Relaxed structures: Pnma SrCO3(101) on Pnma Cd2GeAs4(001)

2 cells of SrCO3(101) on 2 of Cd2GeAs4(001), with [010] along [110]; the film is strained by +2.4% and −0.2% in the plane and −0.3% along its normal. The learned potential PET-MAD placed the film on the substrate, for up to three pairs of terminations. DFT then relaxed up to 6 Å on each side of the interface, with the rest of the substrate held and the rest of the film rigid, and the same atoms of each slab alone.

The interface (64 As, 32 C, 32 Cd, 16 Ge, 96 O and 32 Sr atoms), relaxed in r2SCAN+rVV10:
272
Lattice="7.2303 7.4164 0 -7.2303 7.4164 0 0 0 57.6" pbc="T T F"
As 0.278 3.782 6.584
As -6.958 7.347 6.581
As 0.272 7.347 6.581
As 0.278 11.199 6.584
Cd 2.626 3.703 7.727
Cd -4.605 7.417 7.717
Cd 2.626 7.417 7.717
Cd 2.626 11.12 7.727
Ge -0.465 1.857 7.889
As -0.747 5.564 7.928
Ge -0.465 9.273 7.889
As -0.747 12.981 7.928
As -2.85 9.269 8.462
As 4.38 9.269 8.462
As -4.309 5.564 9.633
As 2.921 5.564 9.633
As 0.808 1.851 10.008
Ge 0.538 5.564 10.04
As 0.808 9.267 10.008
Ge 0.538 12.98 10.04
Cd -2.917 3.505 10.66
Cd -2.922 7.627 10.662
Cd 4.308 7.627 10.662
Cd -2.917 10.922 10.66
As -0.329 3.625 11.234
As -0.333 7.5 11.237
As 6.898 7.5 11.237
As -0.329 11.041 11.234
As 3.29 3.61 13.115
As -3.94 7.514 13.115
As 3.29 7.514 13.115
As 3.29 11.027 13.115
Cd 0.666 3.518 13.688
Cd -6.564 7.607 13.688
Cd 0.666 7.607 13.688
Cd 0.666 10.934 13.688
Ge -3.039 5.562 14.291
Ge 4.191 5.562 14.291
As -2.787 9.271 14.362
As 4.443 9.271 14.362
As -0.675 5.562 14.83
As -0.675 12.979 14.83
As 0.675 1.854 15.856
As 0.675 9.271 15.856
As -4.444 5.562 16.324
As 2.787 5.562 16.324
Ge -4.191 9.271 16.395
Ge 3.039 9.271 16.395
Cd -0.666 3.898 16.999
Cd -0.666 7.226 16.999
Cd 6.564 7.226 16.999
Cd -0.666 11.315 16.999
As -3.29 3.806 17.571
As -3.29 7.318 17.571
As 3.94 7.318 17.571
As -3.29 11.223 17.571
As 0.325 3.806 19.48
As -6.905 7.318 19.48
As 0.325 7.318 19.48
As 0.325 11.223 19.48
Cd 2.949 3.898 20.053
Cd -4.281 7.226 20.053
Cd 2.949 7.226 20.053
Cd 2.949 11.315 20.053
Ge -0.576 1.854 20.656
As -0.828 5.562 20.727
Ge -0.576 9.271 20.656
As -0.828 12.979 20.727
As -2.94 9.271 21.195
As 4.29 9.271 21.195
As -4.29 5.562 22.221
As 2.94 5.562 22.221
As 0.828 1.854 22.689
As 0.828 9.271 22.689
Ge 0.576 5.562 22.761
Ge 0.576 12.979 22.761
Cd -2.949 3.518 23.364
Cd -2.949 7.607 23.364
Cd 4.281 7.607 23.364
Cd -2.949 10.934 23.364
As -0.325 3.61 23.936
As -0.325 7.514 23.936
As 6.905 7.515 23.936
As -0.325 11.027 23.936
As 3.289 3.617 25.84
As -3.999 7.528 25.816
As 3.299 7.492 25.837
As 3.24 10.987 25.8
Cd 0.705 3.368 26.387
Cd -6.612 7.573 26.446
Cd 0.711 7.715 26.413
Cd 0.637 10.894 26.422
Ge -3.064 5.544 26.889
Ge 4.155 5.552 27.058
As -2.845 9.258 27.094
As 4.391 9.266 27.093
As -0.683 5.527 27.251
As -0.711 12.919 27.559
As 0.703 1.819 28.663
As 0.699 9.368 28.667
As -4.352 5.542 28.989
As 2.761 5.617 29.101
Cd -0.947 7.37 29.158
Ge -4.147 9.286 29.188
Ge 3.08 9.261 29.189
Cd -0.936 3.82 29.304
Cd 6.159 7.398 29.421
Cd -0.942 11.284 29.776
As -3.295 7.282 30.315
As -3.321 3.815 30.379
As 3.73 3.839 30.46
As 3.786 7.34 30.545
O 0.035 11.606 31.756
O -1.589 10.338 32.686
C -0.529 11.049 32.791
O -5.671 7.096 32.855
O -4.111 8.721 32.963
Sr -1.57 7.895 33.111
Sr 2.304 11.985 33.124
C -4.517 7.538 33.199
O -0.491 5.628 33.465
O 0.879 7.379 33.614
O 2.954 9.563 33.643
O -2.638 3.654 33.722
Sr 3.167 3.612 33.832
C 0.637 6.134 33.82
O -3.694 6.712 33.801
O 0.038 11.235 33.922
Sr 6.668 7.456 34.027
C 4.153 9.89 33.95
O 4.606 5.842 34.394
O 1.504 5.402 34.456
O 4.921 9.026 34.557
O 0.837 2.239 34.652
Sr 2.756 7.668 35.34
Sr -0.827 4.01 35.414
C -5.658 8.97 35.449
C -2.012 12.644 35.351
O -1.421 8.339 35.549
O 2.202 12.064 35.665
O -6.055 7.799 35.838
O -4.505 9.4 35.818
O -2.45 11.506 35.769
O -0.942 13.15 35.854
C -0.638 7.563 36.221
Sr 0.012 10.615 36.325
C 2.982 11.264 36.301
Sr -3.629 6.861 36.359
O -1.04 6.376 36.543
O 0.506 7.982 36.621
O 2.57 10.084 36.626
O -3.082 4.25 36.677
O -0.753 2.271 37.482
O 0.837 3.841 37.544
O 2.867 5.967 37.462
O 4.451 7.539 37.519
C 0.4 2.678 37.892
C 4.019 6.379 37.876
Sr -3.821 10.802 37.852
Sr -0.222 14.503 37.885
O -4.885 6.112 38.378
O -2.992 8.392 38.377
O -1.27 9.82 38.378
O 0.623 12.1 38.377
O 1.134 1.892 38.6
O 4.749 5.6 38.6
Sr 0.585 6.223 38.65
Sr 4.2 9.931 38.65
C -1.793 8.695 38.752
C 1.822 12.403 38.752
O -1.499 4.825 39.44
O 2.116 8.534 39.44
O -1.144 7.912 39.544
O 2.471 11.62 39.544
C -0.85 4.04 40.229
C 2.765 7.748 40.229
Sr -3.229 6.51 40.333
Sr 0.386 10.219 40.333
O -3.773 10.847 40.381
O -0.158 14.556 40.381
O -1.373 2.915 40.603
O 0.349 4.341 40.604
O 2.242 6.623 40.603
O 3.964 8.05 40.604
Sr 1.161 1.94 41.136
Sr 4.776 5.648 41.136
C -3.077 10.015 41.077
C 0.538 13.723 41.077
O -3.592 8.882 41.449
O 0.024 12.59 41.449
O -5.502 6.618 41.462
O -1.887 10.327 41.462
O -3.148 4.862 42.348
O 0.467 8.57 42.348
O -1.447 6.313 42.358
O 2.168 10.021 42.358
C -1.958 5.177 42.73
Sr 1.033 5.83 42.669
C 1.657 8.886 42.73
Sr 4.648 9.539 42.669
O -0.048 1.151 43.202
O 1.845 3.431 43.202
O 3.567 4.859 43.202
O 5.46 7.139 43.202
O -1.26 4.347 43.425
O 2.356 8.055 43.425
Sr -1.809 8.678 43.475
Sr 1.806 12.386 43.475
C 3.044 3.734 43.577
C 6.659 7.442 43.577
O -3.893 7.281 44.265
O -0.278 10.989 44.265
O -3.538 10.367 44.369
O 0.077 14.076 44.369
C -3.243 6.495 45.053
C 0.372 10.204 45.053
O 1.064 5.886 45.206
Sr -5.623 8.966 45.157
O 4.679 9.595 45.206
Sr -2.008 12.674 45.157
O -3.767 5.37 45.428
O -2.044 6.797 45.429
O -0.151 9.079 45.428
O 1.571 10.505 45.429
C 1.759 5.054 45.902
C 5.374 8.762 45.902
Sr -1.233 4.396 45.96
Sr 2.382 8.104 45.96
O 1.283 3.906 46.239
O 4.898 7.614 46.239
O -0.698 1.712 46.336
O 2.917 5.42 46.336
O -5.556 7.23 47.172
O -3.984 8.813 47.187
O -1.941 10.939 47.172
O -0.368 12.521 47.187
C -4.39 7.635 47.515
Sr -1.425 8.311 47.467
C -0.775 11.343 47.515
Sr 2.19 12.019 47.467
O -2.59 3.701 48.033
O -0.533 5.822 48.009
O 1.025 7.41 48.033
O 3.082 9.53 48.009
O -3.587 6.833 48.132
O 0.028 10.542 48.132
C 0.621 6.239 48.402
C 4.236 9.948 48.402
Sr 3.031 3.74 48.45
Sr 6.646 7.448 48.45
O 1.328 5.532 49.2
O 4.944 9.24 49.2
O 0.817 2.389 49.4
O 4.432 6.097 49.4
Sr -0.887 4.119 49.898
Sr 2.728 7.827 49.898
C -5.603 8.952 49.962
C -1.988 12.66 49.962
O -1.469 8.38 50.058
O 2.146 12.088 50.058
O -6 7.757 50.197
O -4.397 9.293 50.212
O -2.385 11.465 50.197
O -0.782 13.001 50.212
Sr -3.617 6.866 50.551
Sr -0.002 10.574 50.551
C -0.662 7.581 50.702
C 2.953 11.289 50.702
O -3.121 4.315 51.029
O -1.077 6.406 50.998
O 0.495 8.023 51.029
O 2.538 10.114 50.998

The strained slab of Pnma SrCO3(101) alone (32 C, 96 O and 32 Sr atoms), relaxed in r2SCAN+rVV10:
160
Lattice="7.2303 7.4164 0 -7.2303 7.4164 0 0 0 32" pbc="T T F"
O -5.553 7.164 6.885
O -3.978 8.781 6.912
O -1.938 10.872 6.885
O -0.363 12.489 6.912
C -4.395 7.606 7.209
C -0.78 11.314 7.209
Sr -1.432 8.317 7.339
Sr 2.183 12.025 7.339
O -2.669 3.708 7.694
O -0.665 5.886 7.688
O 0.946 7.417 7.694
O 2.95 9.594 7.688
C 0.543 6.224 7.946
O -3.587 6.806 7.856
C 4.158 9.933 7.946
O 0.028 10.514 7.856
Sr 3.057 3.651 8.007
Sr 6.672 7.359 8.007
O 1.344 5.376 8.528
O 4.96 9.085 8.528
O 0.839 2.225 8.706
O 4.454 5.933 8.706
Sr -0.859 4.019 9.445
Sr 2.756 7.727 9.445
C -5.68 8.937 9.508
C -2.065 12.646 9.508
O -1.464 8.354 9.766
O 2.151 12.062 9.766
O -6.087 7.769 9.884
O -4.525 9.359 9.897
O -2.472 11.477 9.884
O -0.91 13.068 9.897
Sr -3.631 6.876 10.432
C -0.663 7.551 10.386
Sr -0.016 10.585 10.432
C 2.953 11.259 10.386
O -3.109 4.246 10.729
O -1.07 6.374 10.716
O 0.507 7.955 10.729
O 2.545 10.082 10.716
O -0.766 2.265 11.567
O 0.828 3.83 11.613
O 2.85 5.973 11.567
O 4.443 7.538 11.613
C 0.388 2.671 11.973
C 4.004 6.38 11.973
Sr -3.847 10.789 11.957
Sr -0.232 14.497 11.957
O -4.898 6.11 12.472
O -3.004 8.39 12.471
O -1.282 9.818 12.472
O 0.611 12.098 12.471
O 1.122 1.89 12.694
O 4.737 5.598 12.694
Sr 0.572 6.221 12.744
Sr 4.187 9.929 12.744
C -1.806 8.693 12.846
C 1.81 12.401 12.846
O -1.512 4.824 13.534
O 2.103 8.532 13.534
O -1.157 7.91 13.638
O 2.458 11.618 13.638
C -0.862 4.038 14.322
C 2.753 7.747 14.322
Sr -3.242 6.509 14.427
Sr 0.373 10.217 14.427
O -3.785 10.846 14.475
O -0.17 14.554 14.475
O -1.385 2.913 14.697
O 0.337 4.34 14.698
O 2.23 6.622 14.697
O 3.952 8.048 14.698
Sr 1.148 1.939 15.229
Sr 4.763 5.647 15.229
C -3.09 10.014 15.171
C 0.525 13.722 15.171
O -3.604 8.88 15.543
O 0.011 12.588 15.543
O -5.515 6.617 15.556
O -1.9 10.325 15.556
O -3.16 4.861 16.442
O 0.455 8.569 16.442
O -1.459 6.311 16.452
O 2.156 10.019 16.452
C -1.97 5.176 16.824
Sr 1.02 5.829 16.763
C 1.645 8.884 16.824
Sr 4.636 9.537 16.763
O -0.061 1.149 17.296
O 1.832 3.429 17.296
O 3.554 4.857 17.296
O 5.447 7.137 17.296
O -1.272 4.345 17.518
O 2.343 8.054 17.518
Sr -1.822 8.676 17.569
Sr 1.793 12.385 17.569
C 3.031 3.732 17.671
C 6.646 7.44 17.671
O -3.906 7.279 18.358
O -0.291 10.987 18.358
O -3.551 10.366 18.462
O 0.064 14.074 18.462
C -3.256 6.494 19.147
C 0.359 10.202 19.147
O 1.051 5.885 19.3
Sr -5.635 8.964 19.251
O 4.666 9.593 19.3
Sr -2.02 12.672 19.251
O -3.779 5.369 19.522
O -2.057 6.795 19.523
O -0.164 9.077 19.522
O 1.558 10.503 19.523
C 1.747 5.053 19.996
C 5.362 8.761 19.996
Sr -1.246 4.394 20.054
Sr 2.369 8.102 20.054
O 1.271 3.904 20.333
O 4.886 7.612 20.333
O -0.711 1.71 20.43
O 2.904 5.419 20.43
O -5.569 7.229 21.266
O -3.996 8.811 21.28
O -1.954 10.937 21.266
O -0.381 12.519 21.28
C -4.403 7.633 21.609
Sr -1.438 8.309 21.561
C -0.787 11.341 21.609
Sr 2.178 12.018 21.561
O -2.603 3.7 22.127
O -0.545 5.82 22.103
O 1.013 7.408 22.127
O 3.07 9.529 22.103
O -3.599 6.832 22.226
O 0.016 10.54 22.226
Sr 3.018 3.738 22.544
C 0.608 6.238 22.496
Sr 6.633 7.447 22.544
C 4.223 9.946 22.496
O 1.316 5.53 23.294
O 4.931 9.239 23.294
O 0.804 2.387 23.494
O 4.42 6.095 23.494
Sr -0.899 4.117 23.992
Sr 2.716 7.826 23.992
C -5.616 8.95 24.056
C -2.001 12.658 24.056
O -1.482 8.378 24.152
O 2.133 12.086 24.152
O -6.013 7.755 24.291
O -4.41 9.291 24.305
O -2.398 11.463 24.291
O -0.795 12.999 24.305
Sr -3.63 6.864 24.645
Sr -0.015 10.572 24.645
C -0.674 7.579 24.796
C 2.941 11.287 24.796
O -3.133 4.313 25.123
O -1.089 6.404 25.092
O 0.482 8.021 25.123
O 2.526 10.112 25.092
